Relaxed structures from a DFT study of these cases:
- MoF6 adsorbed on a full inhibitor layer of trimethoxy(propyl)silane (bound by Si(nPr)(OMe)3 → SiC5H13O2* + CH2O* + ½ H2; 2.0 per nm²) on bare W(110)
- the reaction MoF6 → MoF5* + F* at a full inhibitor layer of trimethoxy(propyl)silane (bound by Si(nPr)(OMe)3 → SiC5H13O2* + CH2O* + ½ H2; 2.0 per nm²) on bare W(110)
- MoF6 adsorbed on a full inhibitor layer of trimethoxy(propyl)silane (bound by Si(nPr)(OMe)3 → SiC5H13O2* + CH2O* + ½ H2; 2.0 per nm²), less one molecule per cell, on bare W(110)
- the reaction MoF6 → MoF5* + F* at a full inhibitor layer of trimethoxy(propyl)silane (bound by Si(nPr)(OMe)3 → SiC5H13O2* + CH2O* + ½ H2; 2.0 per nm²), less one molecule per cell, on bare W(110)

They can include metastable forms and reference structures, such as a clean host or a free molecule. Learned potentials proposed many of the starting structures, and made any amorphous part.

A slab (C18F6H45MoO9Si3W84), relaxed in r2SCAN+rVV10 with the first 42 atoms held:
166
Lattice="12.9382 0 0 -5.9863 11.47 0 0 0 27.5" pbc="T T F"
W 3.862 0.273 6
W 11.586 0.819 6
W 6.373 1.365 6
W 1.159 1.912 6
W 8.883 2.458 6
W 3.669 3.004 6
W -1.545 3.55 6
W 6.179 4.096 6
W 0.965 4.643 6
W 8.69 5.189 6
W 3.476 5.735 6
W -1.738 6.281 6
W 5.986 6.827 6
W 0.772 7.374 6
W 8.497 7.92 6
W 3.283 8.466 6
W -1.931 9.012 6
W 5.793 9.558 6
W 0.579 10.104 6
W -4.635 10.651 6
W 3.09 11.197 6
W 0 0 8.235
W 7.724 0.546 8.235
W 2.51 1.092 8.235
W 10.235 1.639 8.235
W 5.021 2.185 8.235
W -0.193 2.731 8.235
W 7.531 3.277 8.235
W 2.317 3.823 8.235
W 10.042 4.37 8.235
W 4.828 4.916 8.235
W -0.386 5.462 8.235
W 7.338 6.008 8.235
W 2.124 6.554 8.235
W -3.09 7.101 8.235
W 4.635 7.647 8.235
W -0.579 8.193 8.235
W 7.145 8.739 8.235
W 1.931 9.285 8.235
W -3.283 9.832 8.235
W 4.441 10.378 8.235
W -0.772 10.924 8.235
W 11.592 0.816 10.45
W 5.995 6.821 10.441
W -4.623 10.644 10.414
W 3.871 0.277 10.482
W 6.377 1.367 10.478
W 1.151 1.925 10.474
W 8.873 2.467 10.475
W 3.671 2.994 10.48
W -1.55 3.522 10.492
W 6.169 4.102 10.491
W 0.962 4.654 10.459
W 8.694 5.185 10.494
W 3.482 5.731 10.494
W -1.739 6.277 10.466
W 0.808 7.373 10.455
W 8.497 7.905 10.476
W 3.271 8.467 10.489
W -1.93 9.002 10.465
W 5.776 9.56 10.46
W 0.571 10.111 10.477
W 3.085 11.199 10.493
W 7.711 0.531 12.623
W 4.807 4.95 12.64
W -0.359 5.421 12.599
W -0.536 8.122 12.592
W 7.175 8.741 12.62
W -3.308 9.83 12.62
W 6.976 11.403 12.554
W 2.45 1.068 12.672
W 10.195 1.621 12.729
W 5.001 2.173 12.708
W -0.202 2.74 12.689
W 7.492 3.284 12.671
W 2.323 3.803 12.7
W 10.09 4.414 12.653
W 7.32 6.032 12.714
W -3.056 7.167 12.715
W 4.588 7.683 12.66
W 1.926 9.319 12.697
W 4.476 10.41 12.689
W -0.786 10.926 12.657
W 2.13 6.495 12.769
O -2.024 10.008 14.236
O 11.662 1.807 14.318
C -1.947 8.564 14.312
C 11.69 0.368 14.358
O 8.541 6.561 14.38
C 7.429 7.406 14.483
H 12.773 0.075 14.583
H -0.843 8.335 14.569
H 7.727 8.492 14.648
O 2.509 1.031 14.828
O 9.996 4.221 14.84
O 2.276 9.281 14.845
O 4.726 2.345 14.882
Si 3.011 2.703 14.868
Si 9.253 2.673 14.855
O 7.619 3.178 14.887
Si 3.447 7.982 14.868
O 2.341 6.669 14.989
H -2.474 8.212 15.2
H 5.163 11.462 15.232
H 6.764 7.102 15.289
H -4.281 10.715 15.443
H 6.136 4.427 15.54
H 6.324 1.33 15.65
H -1.983 5.867 15.586
H 0.369 6.823 15.628
H 0.898 10.586 15.617
H 4.799 0.404 15.657
H -1.047 4.348 15.67
C 5.251 1.383 15.818
C -2.036 4.801 15.788
C 1.997 0.198 15.878
C 7.113 4.088 15.881
H 0.504 8.884 15.883
C 1.311 9.611 15.862
H 7.79 4.938 15.99
H 1.217 5.323 16.039
C 1.319 6.405 15.958
H 5.131 9.053 16.145
H 3.199 11.428 16.206
H 1.136 0.681 16.349
C 4.355 8.349 16.485
H 2.774 0.015 16.619
C 9.642 2.034 16.581
H 5.386 6.441 16.582
H 10.733 1.971 16.663
C 2.614 3.102 16.669
H 1.543 3.341 16.721
H 3.413 5.105 16.713
H 5.046 1.719 16.838
H 7.013 3.553 16.828
H -2.409 4.648 16.801
F -3.627 8.692 16.846
H 1.796 9.641 16.837
H 1.598 6.832 16.923
C 9.009 0.707 16.987
H 7.921 0.821 17.045
H 3.719 8.931 17.162
F -1.368 10.061 17.248
H 2.729 2.181 17.253
H 9.341 2.814 17.293
C 3.434 4.204 17.329
C 5.022 7.216 17.267
F -1.319 7.445 17.264
H 4.487 3.901 17.366
H 6.965 8.15 17.554
H 4.267 6.727 17.883
C 6.164 7.705 18.15
Mo -2.316 8.744 18.227
C 9.532 0.198 18.325
H 4.618 11.46 18.271
H 3.041 10.752 18.639
C 2.943 4.502 18.741
H 1.917 4.881 18.725
H 6.603 6.893 18.733
H 5.812 8.466 18.851
H 9.379 0.942 19.109
F -3.243 7.392 19.109
F -3.3 10.097 19.054
H 2.945 3.594 19.348
H 3.566 5.239 19.251
F -1.005 8.786 19.545

A slab (C18F6H45MoO9Si3W84), relaxed in r2SCAN+rVV10 with the first 42 atoms held:
166
Lattice="12.9382 0 0 -5.9863 11.47 0 0 0 27.5" pbc="T T F"
W 3.862 0.273 6
W 11.586 0.819 6
W 6.373 1.365 6
W 1.159 1.912 6
W 8.883 2.458 6
W 3.669 3.004 6
W -1.545 3.55 6
W 6.179 4.096 6
W 0.965 4.643 6
W 8.69 5.189 6
W 3.476 5.735 6
W -1.738 6.281 6
W 5.986 6.827 6
W 0.772 7.374 6
W 8.497 7.92 6
W 3.283 8.466 6
W -1.931 9.012 6
W 5.793 9.558 6
W 0.579 10.104 6
W -4.635 10.651 6
W 3.09 11.197 6
W 0 0 8.235
W 7.724 0.546 8.235
W 2.51 1.092 8.235
W 10.235 1.639 8.235
W 5.021 2.185 8.235
W -0.193 2.731 8.235
W 7.531 3.277 8.235
W 2.317 3.823 8.235
W 10.042 4.37 8.235
W 4.828 4.916 8.235
W -0.386 5.462 8.235
W 7.338 6.008 8.235
W 2.124 6.554 8.235
W -3.09 7.101 8.235
W 4.635 7.647 8.235
W -0.579 8.193 8.235
W 7.145 8.739 8.235
W 1.931 9.285 8.235
W -3.283 9.832 8.235
W 4.441 10.378 8.235
W -0.772 10.924 8.235
W 5.991 6.824 10.45
W 0.807 7.377 10.449
W -4.624 10.644 10.417
W 3.868 0.278 10.483
W 11.592 0.814 10.451
W 6.378 1.366 10.476
W 1.152 1.924 10.476
W 8.874 2.465 10.474
W 3.671 2.993 10.478
W -1.55 3.52 10.492
W 6.17 4.102 10.488
W 0.961 4.653 10.453
W 8.695 5.185 10.492
W 3.487 5.734 10.49
W -1.74 6.276 10.462
W 8.497 7.906 10.476
W 3.274 8.466 10.497
W -1.931 9.005 10.463
W 5.774 9.557 10.468
W 0.572 10.113 10.475
W 3.085 11.196 10.495
W 7.712 0.526 12.621
W 4.806 4.952 12.637
W -0.368 5.422 12.591
W -0.542 8.131 12.579
W 7.177 8.739 12.622
W -3.307 9.832 12.626
W 6.977 11.405 12.561
W 2.45 1.073 12.681
W 10.199 1.617 12.728
W 5.003 2.171 12.702
W -0.2 2.743 12.691
W 7.494 3.284 12.665
W 2.323 3.806 12.688
W 10.091 4.412 12.653
W 7.32 6.026 12.706
W 2.122 6.505 12.747
W -3.053 7.169 12.711
W 4.573 7.688 12.71
W 1.924 9.32 12.702
W 4.474 10.409 12.698
W -0.791 10.931 12.657
O -2.03 10.018 14.245
O 11.657 1.818 14.323
C -1.948 8.574 14.313
C 11.686 0.38 14.361
O 8.567 6.543 14.362
C 7.456 7.385 14.47
H 12.771 0.085 14.584
H -0.839 8.353 14.554
H 7.759 8.468 14.635
O 9.99 4.198 14.841
O 2.228 9.255 14.847
O 2.518 1.083 14.855
O 4.752 2.36 14.864
Si 3.041 2.746 14.862
Si 9.244 2.652 14.851
O 7.614 3.177 14.875
O 2.214 6.641 14.907
Si 3.38 7.932 14.943
H 11.15 0.001 15.235
H -2.461 8.217 15.207
H 6.795 7.077 15.275
H 0.213 6.662 15.435
H 6.177 4.492 15.504
H 0.677 10.433 15.49
H -4.286 10.789 15.514
H 6.329 1.288 15.591
H -2.002 5.846 15.597
H 4.767 0.433 15.672
H -1.09 4.315 15.75
C 5.267 1.393 15.799
C -2.076 4.784 15.816
H 1.108 5.174 15.789
C 1.161 6.261 15.795
C 1.221 9.557 15.835
C 1.992 0.285 15.924
C 7.13 4.105 15.862
H 0.526 8.728 15.949
H 6.078 9.318 15.859
H 7.841 4.924 15.987
H 3.23 11.382 16.264
H 1.128 0.785 16.37
H 3.553 5.23 16.465
C 9.6 2.011 16.584
H 2.76 0.121 16.68
H 10.687 1.938 16.699
C 2.737 3.234 16.662
H 5.115 1.757 16.818
H 1.673 3.468 16.784
H 6.989 3.572 16.804
H 10.445 4.654 16.815
H 1.353 6.635 16.801
H 5.7 6.949 16.817
C 3.842 8.07 16.786
H 1.691 9.76 16.795
H 7.852 0.788 16.905
F -3.495 8.68 16.918
C 6.147 9.074 16.925
C 8.94 0.694 16.981
H 3.545 9.078 17.095
H 4.646 4.075 17.179
C 3.598 4.392 17.169
H 7.197 8.917 17.174
H 2.91 2.354 17.294
H 9.284 2.797 17.283
H 3.173 7.392 17.326
F -1.18 7.465 17.259
C 5.282 7.864 17.252
F -1.263 10.098 17.268
H 5.791 9.944 17.484
H 5.294 7.703 18.334
Mo -2.152 8.754 18.264
C 9.301 0.266 18.399
H 10.38 0.128 18.503
C 3.205 4.849 18.568
H 2.172 5.208 18.59
H 2.824 10.802 18.681
H 3.85 5.653 18.926
H 8.997 1.027 19.121
F -3.139 10.08 19.127
F -3.02 7.381 19.171
H 3.276 4.023 19.279
F -0.791 8.816 19.529

A slab (C18F6H45MoO9Si3W84), relaxed in r2SCAN+rVV10 with the first 42 atoms held:
166
Lattice="12.9382 0 0 -5.9863 11.47 0 0 0 27.5" pbc="T T F"
W 3.862 0.273 6
W 11.586 0.819 6
W 6.373 1.365 6
W 1.159 1.912 6
W 8.883 2.458 6
W 3.669 3.004 6
W -1.545 3.55 6
W 6.179 4.096 6
W 0.965 4.643 6
W 8.69 5.189 6
W 3.476 5.735 6
W -1.738 6.281 6
W 5.986 6.827 6
W 0.772 7.374 6
W 8.497 7.92 6
W 3.283 8.466 6
W -1.931 9.012 6
W 5.793 9.558 6
W 0.579 10.104 6
W -4.635 10.651 6
W 3.09 11.197 6
W 0 0 8.235
W 7.724 0.546 8.235
W 2.51 1.092 8.235
W 10.235 1.639 8.235
W 5.021 2.185 8.235
W -0.193 2.731 8.235
W 7.531 3.277 8.235
W 2.317 3.823 8.235
W 10.042 4.37 8.235
W 4.828 4.916 8.235
W -0.386 5.462 8.235
W 7.338 6.008 8.235
W 2.124 6.554 8.235
W -3.09 7.101 8.235
W 4.635 7.647 8.235
W -0.579 8.193 8.235
W 7.145 8.739 8.235
W 1.931 9.285 8.235
W -3.283 9.832 8.235
W 4.441 10.378 8.235
W -0.772 10.924 8.235
W 5.998 6.821 10.439
W -4.622 10.644 10.416
W 3.867 0.278 10.485
W 11.591 0.813 10.452
W 6.376 1.366 10.475
W 1.149 1.923 10.477
W 8.873 2.466 10.472
W 3.67 2.993 10.476
W -1.551 3.523 10.496
W 6.171 4.104 10.487
W 0.959 4.654 10.456
W 8.698 5.185 10.497
W 3.483 5.734 10.488
W -1.74 6.278 10.469
W 0.806 7.375 10.457
W 8.499 7.906 10.479
W 3.271 8.466 10.488
W -1.93 9.003 10.469
W 5.778 9.559 10.461
W 0.568 10.111 10.476
W 3.084 11.196 10.491
W 7.713 0.53 12.617
W 4.805 4.952 12.633
W -0.364 5.419 12.598
W -0.534 8.129 12.6
W 7.178 8.737 12.623
W -3.313 9.839 12.629
W 6.985 11.403 12.558
W 2.447 1.078 12.689
W 10.198 1.614 12.715
W 5.005 2.174 12.695
W -0.209 2.734 12.699
W 7.498 3.282 12.662
W 2.316 3.819 12.67
W 10.092 4.409 12.666
W 7.323 6.03 12.714
W -3.05 7.166 12.724
W 4.589 7.676 12.654
W 1.93 9.317 12.689
W 4.484 10.406 12.691
W -0.791 10.929 12.661
W 2.118 6.508 12.773
O -2.035 10.008 14.239
C 11.691 0.332 14.348
O 11.633 1.773 14.328
C -1.944 8.563 14.323
O 8.544 6.557 14.383
C 7.429 7.396 14.486
H 12.78 0.061 14.582
H -0.838 8.355 14.588
H 7.722 8.484 14.653
Si 9.21 2.629 14.844
Si 3.083 2.763 14.82
O 2.391 9.311 14.83
O 2.559 1.111 14.878
O 4.781 2.363 14.881
O 7.586 3.162 14.882
O 9.967 4.167 14.869
Si 3.474 7.943 14.868
O 2.278 6.696 14.984
H -2.475 8.206 15.206
H 5.173 11.399 15.215
H 6.195 4.58 15.329
H 6.766 7.09 15.294
H 4.79 0.388 15.579
H 6.346 1.26 15.594
H -4.255 10.856 15.623
H -1.974 5.772 15.656
H 1.881 11.094 15.703
C 5.277 1.343 15.776
C 7.064 4.132 15.809
H -1.119 4.208 15.8
H 0.625 5.8 15.801
H 0.551 7.573 15.769
H 0.626 9.839 15.792
C -2.09 4.71 15.859
C 1.202 6.715 15.932
C 1.697 10.028 15.859
C 1.974 0.39 15.968
H 7.811 4.901 16.013
H 5.116 6.05 16.165
H 9.626 0.732 16.327
H 1.073 0.903 16.316
H 2.65 4.61 16.283
C 9.618 1.814 16.499
H 1.49 3.337 16.519
C 2.572 3.532 16.458
H 5.171 8.679 16.45
C 4.304 8.012 16.56
H 10.661 2.071 16.721
H 6.763 3.625 16.725
H 2.694 0.309 16.782
H 5.091 1.644 16.807
F -3.752 8.71 16.806
H 2.067 9.729 16.84
H 10.412 4.582 16.851
H 1.612 6.754 16.945
C 4.773 6.63 17.03
F -1.419 9.984 17.117
F -1.509 7.379 17.346
H 3.671 8.469 17.329
H 3.914 6.076 17.419
H 7.71 1.809 17.521
C 8.748 2.09 17.729
H 6.761 7.198 17.71
C 3.243 3.192 17.793
H 4.293 3.503 17.758
H 3.244 2.113 17.971
H 8.736 3.16 17.958
C 5.869 6.689 18.087
Mo -2.442 8.802 18.186
H 6.167 5.689 18.414
H 9.234 0.241 18.75
H 2.544 4.966 18.839
C 9.241 1.316 18.946
F -3.35 10.277 18.893
H 1.51 3.555 19.041
C 2.55 3.881 18.964
H 5.531 7.237 18.969
H 10.265 1.599 19.199
F -3.448 7.584 19.171
F -1.144 8.886 19.517
H 8.614 1.501 19.82
H 3.043 3.654 19.91

A slab (C18F6H45MoO9Si3W84, net moment 1 μB), relaxed in r2SCAN+rVV10 with the first 42 atoms held:
166
Lattice="12.9382 0 0 -5.9863 11.47 0 0 0 27.5" pbc="T T F"
W 3.862 0.273 6
W 11.586 0.819 6
W 6.373 1.365 6
W 1.159 1.912 6
W 8.883 2.458 6
W 3.669 3.004 6
W -1.545 3.55 6
W 6.179 4.096 6
W 0.965 4.643 6
W 8.69 5.189 6
W 3.476 5.735 6
W -1.738 6.281 6
W 5.986 6.827 6
W 0.772 7.374 6
W 8.497 7.92 6
W 3.283 8.466 6
W -1.931 9.012 6
W 5.793 9.558 6
W 0.579 10.104 6
W -4.635 10.651 6
W 3.09 11.197 6
W 0 0 8.235
W 7.724 0.546 8.235
W 2.51 1.092 8.235
W 10.235 1.639 8.235
W 5.021 2.185 8.235
W -0.193 2.731 8.235
W 7.531 3.277 8.235
W 2.317 3.823 8.235
W 10.042 4.37 8.235
W 4.828 4.916 8.235
W -0.386 5.462 8.235
W 7.338 6.008 8.235
W 2.124 6.554 8.235
W -3.09 7.101 8.235
W 4.635 7.647 8.235
W -0.579 8.193 8.235
W 7.145 8.739 8.235
W 1.931 9.285 8.235
W -3.283 9.832 8.235
W 4.441 10.378 8.235
W -0.772 10.924 8.235
W 0.808 7.377 10.448
W -4.624 10.645 10.417
W 3.868 0.279 10.483
W 11.593 0.814 10.451
W 6.378 1.367 10.475
W 1.151 1.924 10.476
W 8.874 2.465 10.474
W 3.67 2.993 10.478
W -1.55 3.521 10.491
W 6.17 4.102 10.488
W 0.961 4.653 10.454
W 8.694 5.185 10.492
W 3.487 5.733 10.49
W -1.74 6.276 10.463
W 5.991 6.824 10.45
W 8.496 7.906 10.476
W 3.274 8.466 10.498
W -1.931 9.005 10.462
W 5.773 9.556 10.469
W 0.572 10.113 10.475
W 3.085 11.195 10.495
W 7.713 0.526 12.621
W 4.807 4.952 12.636
W -0.367 5.421 12.591
W -0.54 8.13 12.578
W 7.176 8.738 12.624
W -3.311 9.834 12.624
W 6.977 11.405 12.561
W 2.448 1.074 12.684
W 10.2 1.617 12.727
W 5.003 2.171 12.702
W -0.201 2.743 12.691
W 7.494 3.283 12.666
W 2.323 3.804 12.688
W 10.092 4.411 12.653
W 7.319 6.025 12.706
W 2.123 6.504 12.748
W -3.051 7.167 12.709
W 4.571 7.687 12.712
W 1.923 9.32 12.704
W 4.473 10.408 12.697
W -0.79 10.931 12.656
O -2.025 10.012 14.231
O 11.657 1.818 14.322
C -1.94 8.567 14.303
C 11.686 0.381 14.36
O 8.567 6.542 14.358
C 7.459 7.388 14.472
H 12.771 0.085 14.585
H -0.832 8.348 14.554
H 7.767 8.469 14.639
O 9.99 4.198 14.837
O 2.216 9.249 14.846
O 2.517 1.08 14.853
O 4.751 2.359 14.862
Si 3.04 2.741 14.865
Si 9.244 2.654 14.852
O 7.614 3.179 14.873
O 2.207 6.637 14.904
Si 3.37 7.929 14.948
H 11.149 0.001 15.233
H -2.457 8.213 15.195
H 6.801 7.082 15.281
H 0.206 6.656 15.439
H 6.175 4.492 15.504
H 0.653 10.416 15.482
H -4.274 10.78 15.522
H 6.332 1.291 15.587
H -2.022 5.861 15.597
H 4.771 0.435 15.68
C 5.271 1.396 15.8
H -1.106 4.334 15.777
C -2.094 4.8 15.822
H 1.103 5.164 15.778
C 1.154 6.251 15.792
H 6.058 9.321 15.85
C 1.208 9.551 15.836
C 1.993 0.281 15.927
C 7.129 4.106 15.862
H 7.839 4.926 15.986
H 0.524 8.716 15.965
H 3.236 11.381 16.264
H 1.122 0.777 16.366
H 3.554 5.226 16.468
C 9.6 2.012 16.583
H 2.758 0.128 16.688
H 10.687 1.94 16.699
C 2.735 3.23 16.663
H 5.123 1.763 16.818
H 1.671 3.464 16.784
H 6.99 3.571 16.803
H 10.411 4.678 16.815
H 1.348 6.618 16.799
H 5.696 6.959 16.821
C 3.829 8.065 16.79
F -3.565 8.664 16.799
H 1.68 9.773 16.791
H 7.852 0.784 16.895
C 6.125 9.088 16.918
C 8.94 0.694 16.978
H 3.523 9.071 17.1
H 4.644 4.068 17.183
C 3.597 4.387 17.171
F -1.198 7.416 17.232
H 7.174 8.946 17.174
F -1.337 10.094 17.15
H 2.908 2.349 17.293
H 9.282 2.797 17.282
H 3.163 7.382 17.329
C 5.271 7.873 17.253
H 5.755 9.96 17.467
Mo -2.222 8.757 18.165
H 5.287 7.716 18.336
C 9.294 0.27 18.399
H 10.373 0.138 18.511
C 3.201 4.843 18.57
H 2.169 5.202 18.591
H 2.821 10.803 18.679
H 3.847 5.647 18.93
F -3.156 7.4 19.019
F -3.236 10.116 18.993
H 8.98 1.03 19.118
H 3.271 4.016 19.28
F -0.836 8.913 19.397

A slab (C18F6H45MoO9Si3W84, net moment 1.7 μB), relaxed in r2SCAN+rVV10 with the first 42 atoms held:
166
Lattice="12.9382 0 0 -5.9863 11.47 0 0 0 27.5" pbc="T T F"
W 3.862 0.273 6
W 11.586 0.819 6
W 6.373 1.365 6
W 1.159 1.912 6
W 8.883 2.458 6
W 3.669 3.004 6
W -1.545 3.55 6
W 6.179 4.096 6
W 0.965 4.643 6
W 8.69 5.189 6
W 3.476 5.735 6
W -1.738 6.281 6
W 5.986 6.827 6
W 0.772 7.374 6
W 8.497 7.92 6
W 3.283 8.466 6
W -1.931 9.012 6
W 5.793 9.558 6
W 0.579 10.104 6
W -4.635 10.651 6
W 3.09 11.197 6
W 0 0 8.235
W 7.724 0.546 8.235
W 2.51 1.092 8.235
W 10.235 1.639 8.235
W 5.021 2.185 8.235
W -0.193 2.731 8.235
W 7.531 3.277 8.235
W 2.317 3.823 8.235
W 10.042 4.37 8.235
W 4.828 4.916 8.235
W -0.386 5.462 8.235
W 7.338 6.008 8.235
W 2.124 6.554 8.235
W -3.09 7.101 8.235
W 4.635 7.647 8.235
W -0.579 8.193 8.235
W 7.145 8.739 8.235
W 1.931 9.285 8.235
W -3.283 9.832 8.235
W 4.441 10.378 8.235
W -0.772 10.924 8.235
W 11.603 0.809 10.444
W 5.986 6.811 10.439
W 0.582 10.106 10.448
W -4.607 10.653 10.421
W 3.864 0.285 10.489
W 6.364 1.363 10.484
W 1.165 1.926 10.484
W 8.874 2.464 10.464
W 3.666 3.004 10.51
W -1.553 3.523 10.477
W 6.176 4.095 10.485
W 0.97 4.642 10.467
W 8.685 5.187 10.485
W 3.467 5.731 10.48
W -1.734 6.277 10.457
W 0.786 7.383 10.462
W 8.496 7.913 10.473
W 3.271 8.463 10.477
W -1.916 9.016 10.477
W 5.777 9.562 10.455
W 3.094 11.201 10.486
W 7.747 0.527 12.602
W 10.092 4.398 12.634
W -0.396 5.441 12.58
W 4.587 7.681 12.646
W -0.601 8.197 12.62
W 7.144 8.747 12.591
W -3.286 9.822 12.626
W -5.959 11.42 12.551
W 2.509 1.027 12.742
W 10.2 1.617 12.724
W 5.027 2.2 12.722
W -0.209 2.754 12.653
W 7.516 3.278 12.66
W 2.275 3.781 12.743
W 4.786 4.947 12.715
W 7.3 6.023 12.707
W 2.085 6.516 12.691
W -3.047 7.112 12.713
W 1.93 9.308 12.679
W 4.474 10.406 12.689
W -0.717 10.941 12.742
C 11.683 0.402 14.337
O 11.658 1.845 14.295
O 8.491 6.542 14.357
C 7.401 7.423 14.47
C -2.178 8.234 14.487
H 12.763 0.106 14.578
F -0.806 10.935 14.632
H -1.094 8.545 14.653
H 7.71 8.485 14.67
O -2.959 9.44 14.65
F 2.652 0.628 14.802
O 10.076 4.211 14.815
Si 3.406 7.879 14.833
O 2.299 9.217 14.834
O 4.857 2.422 14.926
Si 9.343 2.645 14.86
O 7.728 3.191 14.889
O 2.419 3.61 14.89
O 2.245 6.589 14.903
Si 4.114 3.972 14.997
H 11.164 0.033 15.224
H -1.491 5.639 15.283
H 6.715 7.109 15.258
H -2.394 7.577 15.336
H 0.678 2.628 15.368
H 0.367 7.207 15.544
H 6.424 4.592 15.604
H 6.323 1.241 15.734
H 0.738 5.482 15.696
H 1.304 10.76 15.746
C -1.97 4.787 15.766
C 1.144 6.486 15.801
C 1.561 3.008 15.88
C 7.384 4.163 15.884
H 8.12 4.966 15.908
H 0.499 9.214 15.908
C 1.471 9.7 15.908
F -5.275 10.579 15.902
C 5.386 1.692 16.047
H 5.767 9.271 15.978
H -1.213 4.06 16.065
Mo -3.388 10.479 16.304
H 4.695 0.919 16.358
H 2.068 2.185 16.374
H 9.138 0.072 16.486
C 4.182 7.916 16.537
C 9.759 2.112 16.62
H 1.275 3.762 16.614
H -2.53 5.131 16.639
H 4.789 7.009 16.595
H 10.837 1.921 16.668
H 7.323 3.663 16.848
H 3.276 5.232 16.844
H 1.482 6.651 16.828
C 5.069 9.129 16.808
H 4.451 10.032 16.837
H 5.558 2.383 16.869
C 4.03 4.436 16.859
H 1.983 9.535 16.857
F -1.573 10.166 16.88
C 9.007 0.91 17.174
H 7.932 1.113 17.193
F -3.842 8.891 17.23
H 9.589 2.985 17.264
H 3.507 3.568 17.283
H 3.421 7.816 17.323
H 5.793 5.584 17.471
F 2.602 0.441 17.553
C 5.111 4.827 17.869
H 5.73 3.96 18.108
H 6.522 8.144 18.077
C 5.856 9.011 18.106
H 6.485 9.887 18.268
H 10.542 0.283 18.57
C 9.473 0.511 18.567
H 2.954 11.1 18.932
H 3.897 6.237 18.987
H 5.186 8.896 18.963
C 4.495 5.34 19.166
H 9.305 1.321 19.281
H 3.841 4.585 19.608
H 5.264 5.594 19.898

A slab (C18H45O9Si3W84), relaxed in r2SCAN+rVV10 with the first 42 atoms held:
159
Lattice="12.9382 0 0 -5.9863 11.47 0 0 0 27.5" pbc="T T F"
W 3.862 0.273 6
W 11.586 0.819 6
W 6.373 1.365 6
W 1.159 1.912 6
W 8.883 2.458 6
W 3.669 3.004 6
W -1.545 3.55 6
W 6.179 4.096 6
W 0.965 4.643 6
W 8.69 5.189 6
W 3.476 5.735 6
W -1.738 6.281 6
W 5.986 6.827 6
W 0.772 7.374 6
W 8.497 7.92 6
W 3.283 8.466 6
W -1.931 9.012 6
W 5.793 9.558 6
W 0.579 10.104 6
W -4.635 10.651 6
W 3.09 11.197 6
W 0 0 8.235
W 7.724 0.546 8.235
W 2.51 1.092 8.235
W 10.235 1.639 8.235
W 5.021 2.185 8.235
W -0.193 2.731 8.235
W 7.531 3.277 8.235
W 2.317 3.823 8.235
W 10.042 4.37 8.235
W 4.828 4.916 8.235
W -0.386 5.462 8.235
W 7.338 6.008 8.235
W 2.124 6.554 8.235
W -3.09 7.101 8.235
W 4.635 7.647 8.235
W -0.579 8.193 8.235
W 7.145 8.739 8.235
W 1.931 9.285 8.235
W -3.283 9.832 8.235
W 4.441 10.378 8.235
W -0.772 10.924 8.235
W 11.599 0.806 10.447
W 5.993 6.81 10.45
W -4.626 10.628 10.403
W 3.872 0.277 10.477
W 6.372 1.367 10.481
W 1.16 1.924 10.469
W 8.872 2.461 10.471
W 3.678 3.025 10.477
W -1.555 3.525 10.489
W 6.18 4.099 10.494
W 0.971 4.645 10.471
W 8.694 5.185 10.499
W 3.469 5.737 10.484
W -1.737 6.277 10.466
W 0.797 7.378 10.457
W 8.498 7.905 10.488
W 3.271 8.469 10.48
W -1.934 9.003 10.474
W 5.78 9.561 10.467
W 0.569 10.114 10.48
W 3.087 11.197 10.493
W 2.485 1.106 12.543
W 7.71 0.523 12.63
W -0.395 5.434 12.597
W 4.593 7.685 12.65
W -0.548 8.139 12.601
W 7.177 8.738 12.632
W -5.932 11.401 12.574
W 10.2 1.607 12.708
W 4.987 2.148 12.724
W -0.216 2.747 12.656
W 7.497 3.274 12.654
W 2.287 3.801 12.732
W 10.085 4.408 12.654
W 4.805 4.933 12.715
W 7.32 6.03 12.738
W 2.103 6.523 12.7
W -3.056 7.175 12.738
W 1.93 9.318 12.692
W -3.31 9.85 12.651
W 4.496 10.401 12.696
W -0.795 10.93 12.679
O 11.66 1.827 14.316
O -2.051 10 14.299
C 11.749 0.395 14.354
O 8.554 6.556 14.414
C -1.959 8.556 14.358
C 7.435 7.396 14.508
H 12.85 0.147 14.602
H -0.838 8.348 14.578
H 7.72 8.485 14.667
Si 9.244 2.58 14.821
Si 3.466 7.904 14.845
O 4.809 2.354 14.928
O 7.635 3.129 14.922
O 2.41 3.611 14.932
Si 4.119 3.929 14.94
O 9.998 4.132 14.877
O 2.328 9.234 14.85
O 2.308 6.616 14.962
H 5.218 11.463 15.206
H 6.588 4.825 15.341
H 6.755 7.086 15.304
H -2.453 8.185 15.262
H 2.153 1.6 15.411
H 4.371 0.46 15.623
H 0.72 2.633 15.559
C 1.799 2.594 15.719
H -1.052 4.146 15.718
H -1.909 5.707 15.652
H 0.482 7.287 15.693
H 6.046 1.012 15.846
C -2.023 4.638 15.835
H 0.784 5.535 15.765
H 0.555 9.764 15.76
C 4.997 1.315 15.886
C 7.273 4.154 15.856
C 1.237 6.52 15.888
C 1.631 9.891 15.9
H 1.86 10.961 15.855
H 5.709 9.499 15.973
H 8.147 4.726 16.169
H 9.66 0.685 16.272
C 9.641 1.758 16.487
C 4.233 8.064 16.575
H 6.786 3.689 16.711
C 4.265 4.647 16.708
H 3.383 5.295 16.748
H 5.11 5.337 16.692
H 4.936 7.237 16.693
H 4.293 10.217 16.712
H 10.674 2.009 16.755
H 2.031 2.763 16.774
H 10.53 4.47 16.845
C 4.987 9.373 16.789
H 4.745 1.674 16.883
H 1.616 6.629 16.91
H 1.939 9.486 16.867
H 7.689 1.748 17.414
H 3.486 7.923 17.37
C 8.725 1.966 17.694
H 8.737 3.014 18.011
C 4.338 3.878 18.034
H 3.521 3.157 18.124
H 5.262 3.293 18.091
C 5.711 9.442 18.127
H 6.457 8.646 18.202
H 6.225 10.398 18.258
H 9.084 0.021 18.579
C 9.126 1.076 18.866
H 5.012 9.32 18.959
H 10.15 1.285 19.183
C 4.29 4.836 19.221
H 3.366 5.418 19.209
H 5.121 5.545 19.178
H 8.47 1.217 19.728
H 4.345 4.307 20.175
